Relaxed structures from a DFT study of interstitial Na at the Si core of the basal 90° Shockley partial in SiC (P63mc)

They can include metastable forms and reference structures, such as a clean host or a free molecule. Learned potentials proposed many of the starting structures, and made any amorphous part.

The defect in the dipole's cell (C448NaSi448, charge +2, net moment 1 μB), relaxed in r2SCAN:
897
Lattice="19.5527 -20.1928 -1.5565 17.7566 20.1928 1.5522 0 0 12.3107" pbc="T T T"
Si 8.976 -2.385 -0.185
C 8.891 -5.502 -0.063
C 17.586 -17.964 -0.014
Si 19.38 -17.34 -0.009
C 19.458 -15.448 -0.011
Si 15.945 -14.789 -0.012
Si 21.248 -14.824 -0.012
C 15.971 -12.903 -0.012
C 21.284 -12.921 -0.013
Si 14.208 -12.269 -0.012
Si 19.514 -12.288 -0.012
Si 24.854 -12.314 -0.02
C 14.204 -10.399 -0.013
C 19.52 -10.396 -0.011
C 24.865 -10.4 -0.015
Si 12.429 -9.785 -0.014
Si 17.742 -9.765 -0.011
Si 23.082 -9.761 -0.013
Si 28.435 -9.767 -0.018
C 12.411 -7.914 -0.019
C 17.719 -7.872 -0.01
C 23.073 -7.847 -0.01
C 28.445 -7.831 -0.012
Si 8.883 -7.349 -0.035
Si 14.17 -7.28 -0.012
Si 19.486 -7.243 -0.009
Si 24.854 -7.209 -0.009
Si 30.241 -7.218 -0.019
C 14.129 -5.404 -0.008
C 19.433 -5.351 -0.006
C 24.823 -5.291 -0.004
C 30.273 -5.293 -0.024
Si 10.645 -4.885 -0.019
Si 5.412 -4.811 -0.021
Si 15.871 -4.748 -0.005
Si 21.193 -4.711 -0.007
Si 32.115 -4.73 -0.014
Si 26.61 -4.642 0.029
C 10.654 -3.055 -0.009
C 5.494 -2.925 -0.019
C 15.772 -2.856 0.003
C 21.078 -2.812 -0.007
C 32.258 -2.826 -0.015
Si 13.986 -2.253 0.004
Si 3.796 -2.237 0.01
Si 19.254 -2.198 -0.002
Si 30.536 -2.215 -0.025
Si 24.605 -2.118 0.021
C 13.784 -0.366 0.029
C 19.049 -0.312 0.002
C 36.016 -0.304 -0.009
C 26.538 -2.694 0.091
C 4.059 -0.345 0.07
Si 5.937 0.244 0.122
Si 11.99 0.229 0.072
Si 27.031 0.628 0.443
Si 9.406 0.205 1.201
C 8.074 -3.027 1.363
Si 24.995 0.556 1.433
C 8.969 2.096 1.413
C 20.236 -17.98 1.533
C 22.122 -15.466 1.529
C 16.808 -15.431 1.526
Si 23.923 -14.852 1.521
Si 18.589 -14.806 1.526
C 13.326 -12.879 1.527
C 18.623 -12.912 1.526
C 23.954 -12.94 1.52
Si 16.859 -12.278 1.526
Si 22.179 -12.297 1.525
C 11.549 -10.407 1.526
C 16.859 -10.397 1.527
C 22.19 -10.396 1.526
C 27.54 -10.409 1.521
Si 9.773 -9.802 1.524
Si 15.084 -9.773 1.527
Si 20.407 -9.764 1.528
Si 25.761 -9.761 1.524
C 9.765 -7.94 1.511
C 15.062 -7.892 1.526
C 20.389 -7.863 1.53
C 25.762 -7.833 1.528
Si 11.529 -7.322 1.526
Si 16.822 -7.256 1.529
Si 22.163 -7.231 1.53
Si 27.55 -7.199 1.532
C 6.259 -5.455 1.515
C 11.509 -5.462 1.529
C 16.77 -5.371 1.533
C 22.114 -5.332 1.532
C 27.558 -5.268 1.544
Si 8.031 -4.875 1.457
Si 13.24 -4.785 1.53
Si 18.522 -4.727 1.533
Si 23.883 -4.685 1.534
Si 29.391 -4.667 1.527
C 2.895 -2.871 1.541
C 13.167 -2.895 1.542
C 18.409 -2.832 1.538
C 23.762 -2.785 1.543
C 29.468 -2.751 1.518
Si 6.376 -2.357 1.526
Si 11.396 -2.31 1.526
Si 16.604 -2.216 1.544
Si 21.92 -2.176 1.539
Si 33.162 -2.179 1.541
C 1.349 -0.317 1.55
C 21.679 -0.292 1.54
C 33.38 -0.284 1.506
Si 19.878 0.331 1.546
Si 35.183 0.338 1.527
Si 29.966 0.424 1.545
C 19.718 2.222 1.546
Si 5.186 2.797 1.544
Si 10.752 2.757 1.515
Si 16.149 2.823 1.548
Si 21.455 2.872 1.545
Si 31.873 2.905 1.541
C 5.25 4.697 1.535
C 10.688 4.66 1.531
C 16.067 4.713 1.544
C 21.393 4.752 1.549
C 31.923 4.784 1.542
Si 7.058 5.306 1.508
Si 12.469 5.315 1.54
Si 17.835 5.357 1.545
Si 28.425 5.471 1.548
C 7.078 7.229 1.526
C 12.444 7.226 1.54
C 17.799 7.251 1.544
C 23.117 7.288 1.549
C 28.425 7.328 1.542
Si 10.655 7.85 1.537
Si 16.013 7.869 1.543
Si 21.339 7.893 1.546
Si 26.65 7.925 1.549
C 10.659 9.771 1.54
C 16.009 9.763 1.543
C 21.329 9.767 1.543
C 26.643 9.781 1.539
Si 14.232 10.397 1.543
Si 19.558 10.398 1.544
Si 24.866 10.388 1.541
C 14.255 12.305 1.545
C 19.574 12.287 1.544
C 24.866 12.253 1.535
Si 16.046 12.925 1.545
Si 21.349 12.901 1.542
C 16.103 14.822 1.547
C 21.392 14.781 1.542
Si 17.901 15.448 1.548
Si 16.274 17.993 1.55
C 11.156 -0.42 1.593
C 16.391 -0.33 1.562
Si 3.159 0.303 1.567
Si 14.566 0.286 1.585
C 3.356 2.195 1.55
C 14.381 2.178 1.552
C 30.088 2.299 1.556
C 24.89 2.407 1.562
Si 26.643 3.027 1.615
C 26.659 4.865 1.577
Si 23.139 5.415 1.554
C 18.015 17.345 1.554
Si 27.63 -2.126 1.655
C 28.124 -0.215 1.738
C 6.748 -0.522 1.757
C 8.279 -0.526 2.471
Si 8.81 -2.356 2.906
Si 8.883 -7.336 3.046
C 8.88 -5.478 3.02
Si 10.618 -4.829 3.05
Si 24.661 -2.127 3.049
C 24.388 -0.241 3.017
C 30.824 -0.247 3.023
Si 7.944 2.719 2.971
C 7.955 4.642 3.026
C 17.577 -17.964 3.065
Si 19.374 -17.339 3.068
C 19.454 -15.448 3.066
Si 15.954 -14.777 3.065
Si 21.245 -14.823 3.065
C 15.977 -12.896 3.066
C 21.282 -12.921 3.064
Si 14.21 -12.272 3.067
Si 19.512 -12.288 3.066
Si 24.856 -12.315 3.057
C 14.206 -10.402 3.066
C 19.519 -10.396 3.067
C 24.867 -10.4 3.062
Si 12.432 -9.79 3.064
Si 17.741 -9.766 3.067
Si 23.083 -9.761 3.065
Si 28.434 -9.767 3.062
C 12.418 -7.924 3.06
C 17.718 -7.874 3.068
C 23.075 -7.847 3.067
C 28.444 -7.833 3.071
Si 14.172 -7.281 3.063
Si 19.486 -7.244 3.069
Si 24.855 -7.21 3.067
Si 30.238 -7.214 3.072
C 14.132 -5.406 3.065
C 19.432 -5.353 3.072
C 24.828 -5.293 3.069
C 30.266 -5.289 3.079
Si 5.413 -4.816 3.065
Si 15.87 -4.746 3.071
Si 21.192 -4.712 3.072
Si 32.097 -4.704 3.072
Si 26.616 -4.644 3.077
C 5.5 -2.939 3.072
C 10.576 -2.936 3.056
C 15.768 -2.853 3.079
C 21.075 -2.816 3.077
C 32.191 -2.803 3.073
C 26.556 -2.702 3.09
Si 3.792 -2.247 3.08
Si 13.976 -2.247 3.086
Si 19.254 -2.201 3.079
Si 30.424 -2.115 3.07
C 13.698 -0.365 3.141
C 3.977 -0.349 3.109
C 19.047 -0.315 3.082
C 36.011 -0.303 3.077
Si 5.77 0.241 3.145
Si 0.516 0.322 3.094
Si 17.241 0.313 3.091
Si 22.53 0.365 3.059
Si 32.58 0.366 3.053
C 6.071 2.132 3.067
C 11.662 2.12 3.086
C 17.068 2.205 3.086
C 22.345 2.25 3.088
C 32.713 2.257 3.074
C 27.524 2.388 3.147
Si 2.494 2.831 3.092
Si 13.451 2.783 3.091
Si 18.818 2.846 3.083
Si 24.051 2.95 3.109
Si 34.495 2.875 3.075
Si 29.279 3.015 3.092
C 13.377 4.681 3.081
C 18.74 4.731 3.084
C 24.025 4.812 3.107
C 29.3 4.858 3.081
Si 9.759 5.277 3.065
Si 15.155 5.335 3.083
Si 20.495 5.379 3.086
Si 31.074 5.445 3.08
Si 25.775 5.463 3.111
C 9.759 7.208 3.074
C 15.123 7.238 3.082
C 20.463 7.264 3.085
C 25.768 7.32 3.093
Si 7.979 7.859 3.068
Si 13.333 7.858 3.082
Si 18.682 7.88 3.083
Si 23.991 7.912 3.088
Si 29.312 7.927 3.082
C 13.334 9.765 3.082
C 18.673 9.765 3.082
C 23.983 9.774 3.081
Si 11.556 10.412 3.08
Si 16.9 10.398 3.082
Si 22.21 10.395 3.082
C 11.573 12.339 3.083
C 16.922 12.296 3.084
C 22.218 12.272 3.08
Si 13.375 12.938 3.086
Si 18.703 12.918 3.084
Si 23.991 12.872 3.074
C 13.425 14.839 3.09
C 18.758 14.807 3.086
Si 20.545 15.428 3.084
Si 15.238 15.459 3.088
C 15.354 17.36 3.093
Si 18.921 17.979 3.094
Si 11.818 0.22 3.188
Si 27.875 0.583 3.441
Si 8.342 0.214 4.293
C 8.06 -3.006 4.496
Si 29.98 0.551 4.477
C 8.797 2.082 4.502
C 20.234 -17.978 4.606
C 22.121 -15.464 4.602
C 16.805 -15.434 4.605
Si 23.922 -14.851 4.596
Si 18.588 -14.808 4.606
C 13.322 -12.886 4.606
C 18.623 -12.913 4.605
C 23.954 -12.939 4.596
Si 16.858 -12.279 4.606
Si 22.179 -12.297 4.601
C 11.55 -10.407 4.603
C 16.859 -10.397 4.606
C 22.19 -10.396 4.604
C 27.539 -10.412 4.598
Si 9.774 -9.802 4.599
Si 15.084 -9.772 4.605
Si 20.408 -9.763 4.605
Si 25.76 -9.761 4.602
C 9.766 -7.942 4.584
C 15.061 -7.89 4.604
C 20.391 -7.861 4.607
C 25.761 -7.833 4.606
Si 11.528 -7.319 4.59
Si 16.821 -7.256 4.607
Si 22.166 -7.229 4.607
Si 27.545 -7.192 4.61
C 6.26 -5.461 4.597
C 11.507 -5.457 4.582
C 16.769 -5.371 4.61
C 22.122 -5.327 4.609
C 27.535 -5.251 4.621
Si 8.023 -4.866 4.556
Si 13.247 -4.796 4.604
Si 18.52 -4.728 4.611
Si 23.897 -4.679 4.607
Si 29.341 -4.616 4.604
C 2.898 -2.865 4.621
C 13.181 -2.917 4.614
C 18.405 -2.835 4.615
C 23.805 -2.768 4.605
C 29.335 -2.631 4.597
Si 11.414 -2.363 4.626
Si 6.38 -2.298 4.608
Si 16.604 -2.217 4.619
Si 21.94 -2.18 4.609
Si 33.137 -2.176 4.609
C 1.367 -0.317 4.641
C 16.402 -0.331 4.627
C 21.706 -0.295 4.598
C 33.363 -0.282 4.607
Si 14.59 0.288 4.642
Si 19.884 0.332 4.614
Si 35.171 0.339 4.617
Si 25.114 0.401 4.591
C 3.371 2.189 4.634
C 14.396 2.181 4.624
C 19.718 2.221 4.624
C 24.957 2.291 4.632
C 30.142 2.396 4.618
Si 10.683 2.684 4.599
Si 5.206 2.782 4.627
Si 16.156 2.826 4.623
Si 21.453 2.872 4.623
Si 31.899 2.944 4.615
C 10.655 4.619 4.61
C 5.258 4.687 4.615
C 16.071 4.714 4.621
C 21.392 4.753 4.626
C 26.661 4.842 4.649
C 31.941 4.811 4.617
Si 7.065 5.293 4.587
Si 12.451 5.294 4.617
Si 17.836 5.359 4.622
Si 23.134 5.425 4.633
Si 28.426 5.46 4.629
C 7.081 7.221 4.603
C 12.436 7.215 4.618
C 17.8 7.252 4.622
C 23.114 7.294 4.628
C 28.425 7.321 4.623
Si 10.653 7.851 4.614
Si 16.013 7.869 4.621
Si 21.337 7.895 4.624
Si 26.651 7.924 4.628
C 10.659 9.771 4.617
C 16.009 9.764 4.621
C 21.328 9.769 4.621
C 26.644 9.779 4.617
Si 14.232 10.399 4.621
Si 19.557 10.398 4.621
Si 24.868 10.39 4.618
C 14.256 12.307 4.624
C 19.573 12.287 4.622
C 24.868 12.257 4.612
Si 16.046 12.926 4.624
Si 21.349 12.9 4.62
C 16.103 14.822 4.627
C 21.392 14.78 4.621
Si 17.901 15.449 4.627
C 18.015 17.348 4.634
Si 16.272 17.993 4.634
Si 27.385 -2.079 4.669
C 6.596 -0.402 4.687
Si 3.188 0.298 4.667
Si 26.662 2.993 4.667
C 11.025 -0.533 4.836
C 26.885 -0.237 4.775
C 9.484 -0.554 5.513
Si 8.976 -2.385 5.971
C 17.582 -17.964 6.139
Si 19.378 -17.34 6.145
C 19.456 -15.449 6.144
Si 15.944 -14.79 6.143
Si 21.247 -14.824 6.143
C 15.97 -12.903 6.144
C 21.284 -12.922 6.141
Si 14.208 -12.269 6.143
Si 19.514 -12.288 6.143
Si 24.854 -12.314 6.135
C 14.204 -10.4 6.143
C 19.52 -10.396 6.143
C 24.865 -10.4 6.14
Si 12.429 -9.786 6.142
Si 17.742 -9.765 6.144
Si 23.083 -9.761 6.142
Si 28.435 -9.769 6.137
C 12.411 -7.915 6.137
C 17.718 -7.873 6.145
C 23.074 -7.847 6.145
C 28.444 -7.836 6.143
Si 8.883 -7.349 6.121
Si 14.17 -7.281 6.144
Si 19.486 -7.244 6.146
Si 24.855 -7.21 6.145
Si 30.237 -7.214 6.136
C 8.891 -5.502 6.092
C 14.128 -5.405 6.147
C 19.432 -5.353 6.148
C 30.261 -5.288 6.131
Si 10.645 -4.885 6.136
Si 5.413 -4.811 6.134
Si 15.871 -4.748 6.15
Si 21.192 -4.713 6.146
Si 32.086 -4.694 6.141
C 10.654 -3.055 6.147
C 5.496 -2.925 6.136
C 21.075 -2.815 6.144
C 32.161 -2.782 6.136
Si 30.376 -2.112 6.122
C 24.283 -0.261 6.122
C 36.017 -0.304 6.147
C 30.63 -0.215 6.079
Si 22.488 0.365 6.146
Si 32.508 0.377 6.123
C 11.688 2.121 6.142
Si 7.955 2.722 6.09
C 7.959 4.645 6.125
Si 9.76 5.281 6.144
Si 7.979 7.859 6.145
C 24.826 -5.291 6.151
Si 26.616 -4.638 6.178
C 15.771 -2.857 6.158
C 26.562 -2.696 6.233
Si 13.985 -2.253 6.16
Si 3.797 -2.237 6.165
Si 19.253 -2.201 6.151
Si 24.646 -2.138 6.168
C 13.783 -0.366 6.184
C 4.06 -0.345 6.226
C 19.05 -0.314 6.156
Si 11.989 0.229 6.227
Si 0.509 0.323 6.165
Si 17.232 0.312 6.168
C 6.102 2.141 6.183
C 17.065 2.204 6.165
C 22.35 2.25 6.161
C 32.698 2.259 6.153
C 27.515 2.359 6.219
Si 2.491 2.834 6.166
Si 13.462 2.795 6.154
Si 18.817 2.845 6.163
Si 24.066 2.94 6.153
Si 34.489 2.872 6.156
Si 29.279 2.967 6.169
C 13.381 4.688 6.156
C 18.739 4.73 6.162
C 24.03 4.801 6.166
C 29.292 4.827 6.167
Si 15.157 5.339 6.158
Si 20.494 5.378 6.164
Si 31.068 5.434 6.158
Si 25.781 5.452 6.182
C 9.759 7.21 6.151
C 15.124 7.24 6.159
C 20.462 7.263 6.163
C 25.769 7.312 6.169
Si 13.334 7.857 6.156
Si 18.681 7.88 6.161
Si 23.992 7.91 6.165
Si 29.311 7.928 6.159
C 13.335 9.763 6.157
C 18.673 9.765 6.16
C 23.984 9.772 6.158
Si 11.557 10.409 6.157
Si 16.9 10.398 6.16
Si 22.211 10.393 6.159
C 11.577 12.331 6.16
C 16.922 12.296 6.162
C 22.219 12.271 6.158
Si 13.374 12.943 6.163
Si 18.704 12.918 6.161
Si 23.992 12.869 6.153
C 13.421 14.847 6.165
C 18.759 14.808 6.164
Si 20.546 15.43 6.163
Si 15.233 15.463 6.165
C 15.34 17.364 6.168
Si 18.924 17.98 6.175
Si 5.937 0.244 6.278
Si 27.227 0.558 6.451
Si 9.406 0.205 7.357
C 8.075 -3.027 7.518
Si 8.031 -4.875 7.613
C 33.368 -0.282 7.648
Si 25.012 0.539 7.617
C 8.968 2.096 7.568
C 20.236 -17.98 7.686
C 22.122 -15.466 7.683
C 16.808 -15.431 7.681
Si 23.923 -14.852 7.676
Si 18.589 -14.806 7.681
C 13.326 -12.879 7.683
C 18.624 -12.912 7.681
C 23.954 -12.94 7.676
Si 16.859 -12.278 7.681
Si 22.179 -12.298 7.68
C 11.549 -10.408 7.682
C 16.859 -10.397 7.682
C 22.19 -10.396 7.681
C 27.54 -10.411 7.676
Si 9.773 -9.802 7.679
Si 15.084 -9.774 7.682
Si 20.407 -9.765 7.683
Si 25.76 -9.763 7.679
C 9.765 -7.94 7.667
C 15.062 -7.892 7.681
C 20.388 -7.864 7.685
C 25.761 -7.837 7.683
Si 11.529 -7.321 7.681
Si 16.822 -7.256 7.684
Si 22.162 -7.234 7.684
Si 27.549 -7.204 7.685
C 6.259 -5.455 7.671
C 11.509 -5.462 7.685
C 16.77 -5.371 7.688
C 22.112 -5.335 7.686
C 27.555 -5.278 7.694
Si 13.24 -4.785 7.685
Si 18.521 -4.728 7.688
Si 23.88 -4.691 7.684
Si 29.384 -4.667 7.684
C 2.896 -2.871 7.695
C 13.167 -2.896 7.698
C 18.407 -2.834 7.691
C 23.754 -2.79 7.678
C 29.443 -2.754 7.684
Si 6.377 -2.357 7.681
Si 11.395 -2.31 7.682
Si 16.603 -2.217 7.698
Si 21.917 -2.182 7.684
Si 33.13 -2.177 7.675
Si 27.642 -2.116 7.737
C 11.155 -0.42 7.748
C 1.351 -0.317 7.704
C 16.388 -0.331 7.715
C 21.689 -0.295 7.686
Si 3.16 0.303 7.721
Si 14.565 0.285 7.74
Si 19.879 0.331 7.696
Si 35.176 0.338 7.675
Si 29.924 0.42 7.662
C 3.357 2.194 7.705
C 14.38 2.178 7.706
C 19.723 2.221 7.7
C 30.078 2.298 7.71
C 24.926 2.372 7.716
Si 5.186 2.796 7.699
Si 10.752 2.757 7.671
Si 16.148 2.823 7.703
Si 21.459 2.874 7.7
Si 31.866 2.904 7.696
C 5.25 4.697 7.69
C 10.688 4.66 7.686
C 16.066 4.713 7.699
C 21.394 4.752 7.703
C 26.666 4.842 7.73
C 31.92 4.783 7.697
Si 7.058 5.306 7.663
Si 12.469 5.314 7.695
Si 17.833 5.357 7.7
Si 23.141 5.41 7.709
Si 28.427 5.469 7.703
C 7.078 7.229 7.681
C 12.444 7.225 7.696
C 17.798 7.251 7.699
C 23.118 7.284 7.704
C 28.425 7.326 7.698
Si 10.655 7.85 7.692
Si 16.012 7.869 7.699
Si 21.339 7.891 7.701
Si 26.65 7.924 7.704
C 10.659 9.77 7.695
C 16.008 9.764 7.699
C 21.33 9.766 7.698
C 26.644 9.78 7.694
Si 14.231 10.399 7.698
Si 19.559 10.397 7.699
Si 24.867 10.388 7.696
C 14.255 12.307 7.699
C 19.575 12.287 7.699
C 24.867 12.253 7.691
Si 16.045 12.927 7.7
Si 21.35 12.9 7.697
C 16.101 14.823 7.702
C 21.394 14.781 7.698
Si 17.9 15.448 7.703
C 18.012 17.346 7.709
Si 16.267 17.993 7.705
Si 26.675 2.997 7.767
C 6.749 -0.522 7.913
C 28.082 -0.238 7.884
C 8.279 -0.526 8.627
Si 8.81 -2.356 9.061
C 30.814 -0.249 9.138
Si 7.944 2.718 9.127
C 17.58 -17.963 9.218
Si 19.376 -17.339 9.222
C 19.455 -15.447 9.221
Si 15.957 -14.774 9.222
Si 21.245 -14.823 9.22
C 15.978 -12.894 9.222
C 21.283 -12.921 9.219
Si 14.21 -12.272 9.223
Si 19.513 -12.288 9.221
Si 24.856 -12.316 9.212
C 14.206 -10.402 9.222
C 19.519 -10.396 9.222
C 24.866 -10.401 9.218
Si 12.432 -9.79 9.22
Si 17.741 -9.766 9.222
Si 23.082 -9.763 9.22
Si 28.434 -9.768 9.218
C 12.418 -7.925 9.215
C 17.718 -7.874 9.223
C 23.071 -7.851 9.223
C 28.443 -7.834 9.226
Si 8.883 -7.336 9.201
Si 14.172 -7.281 9.219
Si 19.485 -7.245 9.224
Si 24.851 -7.216 9.222
Si 30.24 -7.218 9.224
C 8.879 -5.478 9.175
C 14.132 -5.406 9.22
C 19.431 -5.353 9.227
C 24.819 -5.302 9.222
C 30.268 -5.3 9.229
Si 5.413 -4.816 9.22
Si 10.618 -4.829 9.205
Si 15.871 -4.746 9.227
Si 21.191 -4.714 9.226
Si 26.604 -4.665 9.213
Si 32.097 -4.707 9.224
C 5.5 -2.939 9.228
C 10.576 -2.936 9.212
C 15.768 -2.853 9.235
C 21.073 -2.818 9.226
C 32.194 -2.803 9.228
C 26.505 -2.727 9.168
Si 3.791 -2.247 9.235
Si 13.976 -2.247 9.242
Si 19.252 -2.201 9.231
Si 24.626 -2.139 9.186
Si 30.423 -2.13 9.215
C 19.041 -0.315 9.229
C 36.01 -0.303 9.225
C 24.379 -0.248 9.169
Si 0.516 0.322 9.246
Si 17.238 0.312 9.242
Si 22.512 0.366 9.213
Si 32.582 0.366 9.191
C 6.071 2.131 9.222
C 11.662 2.12 9.242
C 17.067 2.205 9.239
C 22.35 2.249 9.239
C 32.712 2.257 9.229
Si 2.494 2.831 9.247
Si 13.45 2.782 9.246
Si 18.817 2.847 9.237
Si 34.496 2.875 9.229
Si 29.281 3.019 9.247
C 7.955 4.642 9.181
C 13.377 4.681 9.236
C 18.739 4.731 9.238
C 29.299 4.859 9.238
Si 9.759 5.277 9.22
Si 15.155 5.335 9.239
Si 20.494 5.379 9.24
Si 31.075 5.446 9.237
C 9.759 7.207 9.229
C 15.122 7.238 9.238
C 20.462 7.264 9.239
C 25.769 7.314 9.245
Si 7.979 7.858 9.224
Si 13.333 7.857 9.236
Si 18.681 7.88 9.238
Si 23.992 7.91 9.241
Si 29.311 7.926 9.238
C 13.333 9.765 9.237
C 18.673 9.765 9.237
C 23.984 9.772 9.235
Si 11.556 10.412 9.234
Si 16.9 10.398 9.237
Si 22.211 10.394 9.237
C 11.572 12.339 9.235
C 16.922 12.296 9.238
C 22.219 12.272 9.235
Si 13.372 12.945 9.236
Si 18.704 12.917 9.238
Si 23.992 12.871 9.229
C 13.417 14.85 9.236
C 18.759 14.807 9.24
Si 20.545 15.428 9.239
Si 15.231 15.464 9.239
C 15.336 17.365 9.24
Si 18.922 17.979 9.247
C 13.698 -0.365 9.297
C 3.977 -0.349 9.264
Si 5.77 0.241 9.301
Si 11.818 0.22 9.343
C 27.534 2.377 9.318
Si 24.061 2.938 9.269
C 24.03 4.801 9.255
Si 25.779 5.454 9.262
Si 27.864 0.572 9.63
Si 8.342 0.214 10.448
Si 30.061 0.591 10.593
C 9.766 -7.943 10.739
Si 11.528 -7.319 10.745
C 11.507 -5.457 10.738
Si 8.023 -4.866 10.711
C 8.06 -3.006 10.651
C 29.388 -2.681 10.745
Si 33.167 -2.181 10.746
Si 27.198 -2.15 10.744
C 21.676 -0.295 10.742
C 33.37 -0.285 10.75
C 8.797 2.082 10.658
Si 7.065 5.292 10.742
C 20.234 -17.978 10.761
C 22.121 -15.464 10.758
C 16.809 -15.431 10.76
Si 23.922 -14.851 10.751
Si 18.59 -14.807 10.761
C 13.322 -12.887 10.762
C 18.624 -12.912 10.761
C 23.954 -12.939 10.752
Si 16.859 -12.277 10.762
Si 22.179 -12.298 10.757
C 11.55 -10.407 10.758
C 16.859 -10.396 10.762
C 22.19 -10.396 10.76
C 27.539 -10.411 10.754
Si 9.773 -9.803 10.754
Si 15.084 -9.771 10.76
Si 20.408 -9.763 10.761
Si 25.76 -9.761 10.757
C 15.061 -7.89 10.76
C 20.39 -7.861 10.762
C 25.76 -7.833 10.762
Si 16.821 -7.256 10.762
Si 22.164 -7.23 10.762
Si 27.544 -7.191 10.764
C 6.259 -5.461 10.752
C 16.769 -5.371 10.765
C 22.119 -5.328 10.764
C 27.533 -5.243 10.773
Si 13.247 -4.796 10.759
Si 18.521 -4.728 10.766
Si 23.892 -4.682 10.763
Si 29.353 -4.629 10.752
C 2.898 -2.865 10.775
C 13.182 -2.917 10.77
C 18.407 -2.834 10.77
C 23.795 -2.771 10.756
Si 11.415 -2.363 10.782
Si 6.38 -2.298 10.764
Si 16.605 -2.217 10.774
Si 21.928 -2.177 10.761
C 6.596 -0.402 10.843
C 1.365 -0.317 10.794
C 16.403 -0.331 10.781
Si 3.187 0.298 10.821
Si 14.591 0.288 10.797
Si 19.872 0.331 10.761
Si 35.177 0.339 10.765
Si 25.069 0.4 10.764
C 3.371 2.189 10.789
C 14.396 2.181 10.779
C 19.714 2.221 10.774
C 24.946 2.291 10.796
C 30.152 2.414 10.775
Si 10.683 2.684 10.754
Si 5.206 2.782 10.782
Si 16.156 2.826 10.778
Si 21.449 2.873 10.778
Si 26.654 2.991 10.834
Si 31.912 2.954 10.773
C 10.655 4.619 10.766
C 5.258 4.687 10.77
C 16.071 4.714 10.776
C 21.39 4.753 10.778
C 26.658 4.841 10.804
C 31.945 4.816 10.774
Si 12.451 5.294 10.772
Si 17.836 5.358 10.777
Si 23.133 5.424 10.784
Si 28.424 5.458 10.787
C 7.081 7.221 10.759
C 12.436 7.215 10.773
C 17.8 7.252 10.777
C 23.114 7.293 10.779
C 28.425 7.32 10.779
Si 10.653 7.851 10.769
Si 16.013 7.869 10.776
Si 21.337 7.895 10.778
Si 26.65 7.922 10.782
C 10.659 9.771 10.772
C 16.009 9.764 10.775
C 21.328 9.768 10.776
C 26.643 9.778 10.771
Si 14.232 10.399 10.774
Si 19.557 10.398 10.776
Si 24.868 10.39 10.773
C 14.256 12.307 10.773
C 19.573 12.287 10.777
C 24.868 12.257 10.767
Si 16.046 12.926 10.776
Si 21.349 12.9 10.775
C 16.103 14.822 10.776
C 21.392 14.779 10.776
Si 17.901 15.449 10.779
C 18.015 17.348 10.784
Si 16.271 17.993 10.778
C 26.823 -0.235 10.948
C 11.025 -0.533 10.992
C 9.484 -0.554 11.669
Na 28.674 -0.901 12.006
C 30.722 -0.223 12.239
Si 7.955 2.722 12.245
C 24.203 -0.26 12.27
Si 0.509 0.324 12.321
Si 17.232 0.313 12.324
Si 22.458 0.355 12.292
Si 32.546 0.379 12.283
C 6.101 2.141 12.338
C 11.689 2.122 12.298
C 17.064 2.204 12.32
C 22.334 2.249 12.312
C 32.711 2.262 12.309
Si 2.491 2.834 12.321
Si 13.463 2.795 12.31
Si 18.816 2.844 12.318
Si 34.497 2.875 12.313
Si 24.045 2.951 12.316
Si 29.265 2.958 12.335
C 7.959 4.645 12.28
C 13.382 4.688 12.312
C 18.739 4.73 12.317
C 24.023 4.811 12.316
C 29.29 4.822 12.324
Si 9.76 5.281 12.3
Si 15.158 5.338 12.313
Si 20.495 5.378 12.319
Si 31.066 5.433 12.315
Si 25.775 5.457 12.336
C 9.76 7.21 12.307
C 15.125 7.239 12.314
C 20.463 7.263 12.317
C 25.768 7.316 12.323
Si 7.979 7.859 12.301
Si 13.335 7.856 12.311
Si 18.681 7.88 12.316
Si 23.991 7.911 12.319
Si 29.311 7.928 12.315
C 13.336 9.763 12.312
C 18.673 9.765 12.316
C 23.983 9.773 12.313
Si 11.558 10.408 12.312
Si 16.9 10.397 12.315
Si 22.21 10.394 12.314
C 11.578 12.328 12.314
C 16.921 12.297 12.316
C 22.218 12.271 12.313
Si 13.377 12.935 12.313
Si 18.703 12.918 12.316
Si 23.992 12.869 12.308
C 13.43 14.836 12.313
C 18.758 14.809 12.318
Si 20.545 15.431 12.317
Si 15.24 15.459 12.316
C 15.357 17.36 12.316
Si 18.923 17.98 12.328
C 27.496 2.38 12.39
